Relaxed structures from a DFT study of CH2C(O)CHC(CH2)O adsorbed on Rh(111)

They can include metastable forms and reference structures, such as a clean host or a free molecule. Learned potentials proposed many of the starting structures, and made any amorphous part.

A slab (C5H5O2Rh64), relaxed in rev-vdW-DF2 with the first 32 atoms held:
76
Lattice="10.7803 0 0 -5.3901 9.336 0 0 0 22.5" pbc="T T F"
Rh 0 1.556 6
Rh 2.695 1.556 6
Rh 5.39 1.556 6
Rh 8.085 1.556 6
Rh -1.347 3.89 6
Rh 1.347 3.89 6
Rh 4.043 3.89 6
Rh 6.738 3.89 6
Rh -2.695 6.224 6
Rh 0 6.224 6
Rh 2.695 6.224 6
Rh 5.39 6.224 6
Rh -4.043 8.558 6
Rh -1.348 8.558 6
Rh 1.348 8.558 6
Rh 4.043 8.558 6
Rh 1.347 0.778 8.2
Rh 4.043 0.778 8.2
Rh 6.738 0.778 8.2
Rh 9.433 0.778 8.2
Rh 0 3.112 8.2
Rh 2.695 3.112 8.2
Rh 5.39 3.112 8.2
Rh 8.085 3.112 8.2
Rh -1.347 5.446 8.2
Rh 1.347 5.446 8.2
Rh 4.043 5.446 8.2
Rh 6.738 5.446 8.2
Rh -2.695 7.78 8.2
Rh 0 7.78 8.2
Rh 2.695 7.78 8.2
Rh 5.39 7.78 8.2
Rh 0.006 0.011 10.389
Rh 2.674 0.006 10.387
Rh 5.377 0.004 10.356
Rh 8.087 0.007 10.355
Rh -1.338 2.338 10.38
Rh 1.343 2.34 10.393
Rh 4.019 2.328 10.378
Rh 6.733 2.338 10.355
Rh -2.683 4.663 10.381
Rh -0.003 4.654 10.392
Rh 2.676 4.66 10.379
Rh 5.387 4.67 10.36
Rh -4.043 7.02 10.388
Rh -1.355 7.003 10.359
Rh 1.338 6.997 10.358
Rh 4.04 7.007 10.356
Rh 8.04 1.547 12.512
Rh 5.399 1.56 12.52
Rh 4.06 3.905 12.518
Rh 6.717 3.897 12.524
Rh -2.703 6.227 12.525
Rh 2.697 6.24 12.515
Rh 5.375 6.221 12.522
Rh -0.014 6.258 12.52
Rh -1.326 8.547 12.518
Rh 4.001 8.548 12.519
Rh 1.341 8.559 12.521
Rh -0.037 1.559 12.561
Rh 2.743 1.556 12.613
Rh -1.4 3.897 12.644
Rh 1.359 3.933 12.58
Rh -4.059 8.547 12.611
O 1.125 3.834 14.627
O -4.109 8.885 14.646
C 1.404 0.861 14.672
C 2.725 1.438 14.746
C 0.146 1.627 14.674
C 0.05 3.09 14.69
C -1.25 3.736 14.767
H 3.492 0.728 15.074
H 10.075 1.073 15.084
H 2.81 2.451 15.144
H 8.705 3.125 15.152
H -1.22 4.753 15.17

A slab (C5H5O2Rh64), relaxed in rev-vdW-DF2 with the first 32 atoms held:
76
Lattice="10.7803 0 0 -5.3901 9.336 0 0 0 22.5" pbc="T T F"
Rh 0 1.556 6
Rh 2.695 1.556 6
Rh 5.39 1.556 6
Rh 8.085 1.556 6
Rh -1.347 3.89 6
Rh 1.347 3.89 6
Rh 4.043 3.89 6
Rh 6.738 3.89 6
Rh -2.695 6.224 6
Rh 0 6.224 6
Rh 2.695 6.224 6
Rh 5.39 6.224 6
Rh -4.043 8.558 6
Rh -1.348 8.558 6
Rh 1.348 8.558 6
Rh 4.043 8.558 6
Rh 1.347 0.778 8.2
Rh 4.043 0.778 8.2
Rh 6.738 0.778 8.2
Rh 9.433 0.778 8.2
Rh 0 3.112 8.2
Rh 2.695 3.112 8.2
Rh 5.39 3.112 8.2
Rh 8.085 3.112 8.2
Rh -1.347 5.446 8.2
Rh 1.347 5.446 8.2
Rh 4.043 5.446 8.2
Rh 6.738 5.446 8.2
Rh -2.695 7.78 8.2
Rh 0 7.78 8.2
Rh 2.695 7.78 8.2
Rh 5.39 7.78 8.2
Rh 2.681 0.01 10.391
Rh 5.382 0.01 10.362
Rh 8.087 0.016 10.37
Rh 1.329 2.323 10.386
Rh 4.027 2.328 10.377
Rh 6.744 2.333 10.375
Rh 9.432 2.325 10.382
Rh -2.674 4.655 10.394
Rh -0.01 4.661 10.374
Rh 2.68 4.665 10.357
Rh 5.397 4.663 10.355
Rh -4.038 7.016 10.385
Rh -1.354 7.013 10.363
Rh 1.343 7.013 10.359
Rh 4.039 7.01 10.354
Rh 5.393 9.328 10.362
Rh -0.04 1.495 12.549
Rh 5.371 1.567 12.528
Rh 1.354 3.938 12.518
Rh 4.047 3.916 12.517
Rh 6.706 3.92 12.521
Rh -2.692 6.232 12.525
Rh 2.693 6.229 12.519
Rh 5.375 6.225 12.519
Rh 0.007 6.258 12.521
Rh 4.006 8.514 12.506
Rh -1.324 8.568 12.53
Rh 1.339 8.57 12.521
Rh 2.691 1.625 12.621
Rh 8.03 1.586 12.635
Rh -1.331 3.932 12.602
Rh -4.013 8.531 12.605
C -0.268 1.065 14.648
O -0.754 3.469 14.591
O -3.879 8.9 14.641
C 1.174 0.839 14.662
C 2.221 1.839 14.708
C 8.197 1.924 14.732
C -1.153 2.224 14.673
H 9.983 0.125 14.859
H 1.907 2.847 15.003
H 7.584 2.776 15.046
H 7.921 0.98 15.214
H 3.141 1.491 15.191
